Tetragonal CuInI4 from first principles

This crystal was modelled from CuAlI4 (I-4; itself a constructed crystal) by replacing Al by In.

Method
VASP relaxed the cell in PBEsol, with PBE PAW potentials (Cu, In_d, I), a 500 eV cutoff, Gaussian smearing of 0.02 eV. That geometry also served for the hybrid HSE06 (VASP). A copy was also relaxed with the machine-learned potential PET-OMat-S+D3(BJ).

Computing times, on virtual CPUs of a shared Intel Xeon server
Method | k-points | One run
PBEsol (VASP) | 6×6×6 | not given
r2SCAN+D3(BJ) (GPAW) | 6×6×6 | 6.4 min on 2 CPUs
HSE06 (VASP) | 4×4×4 | not given
TPSSh (VASP) | 4×4×4 | not given
PET-OMat-S+D3(BJ) | n/a | under 1 s on 1 CPU
One run is the wall time to compute the 6-atom cell from scratch, at fixed geometry with those k-points, plus any analysis of its bands, orbitals and charges, which differs between methods.

Spin-orbit coupling is left out of the properties listed below, though the crystal holds I. The formation energy's elemental references include the I2 molecule.

Structure
data_CuInI4
_symmetry_space_group_name_H-M 'I-4'
_symmetry_Int_Tables_number 82
_cell_length_a 6.159
_cell_length_b 6.159
_cell_length_c 11.859
_cell_angle_alpha 90
_cell_angle_beta 90
_cell_angle_gamma 90
loop_
_atom_site_label
_atom_site_fract_x
_atom_site_fract_y
_atom_site_fract_z
In1 0.5 0 0.25
Cu1 0 0 0
I1 0.2424 0.2608 0.3828

In has 4 I at 2.75 Å; Cu has 4 I at 2.57 Å.

Stability
At 0 K, PBEsol finds no imaginary vibration at the zone centre.

Properties
Property | Method and value
Band gap (eV) | PBEsol gives 1.26, HSE06 gives 2.43
Formation energy (eV/atom) | PBEsol gives −0.580, PET-OMat-S+D3(BJ) gives −0.659
Volume per atom (Å³) | PBEsol gives 37.48, PET-OMat-S+D3(BJ) gives 36.49
Bulk modulus (GPa) | PET-OMat-S+D3(BJ) gives 14
Shear modulus (GPa) | PET-OMat-S+D3(BJ) gives 8
Debye temperature from elasticity (K) | PET-OMat-S+D3(BJ) gives 123

In PBEsol the gap is direct; the valence edge is mainly Cu d and I p; the conduction edge is mainly I p and In s. N12 in the program VASP disagrees on the volume per atom, giving 45.78 Å³.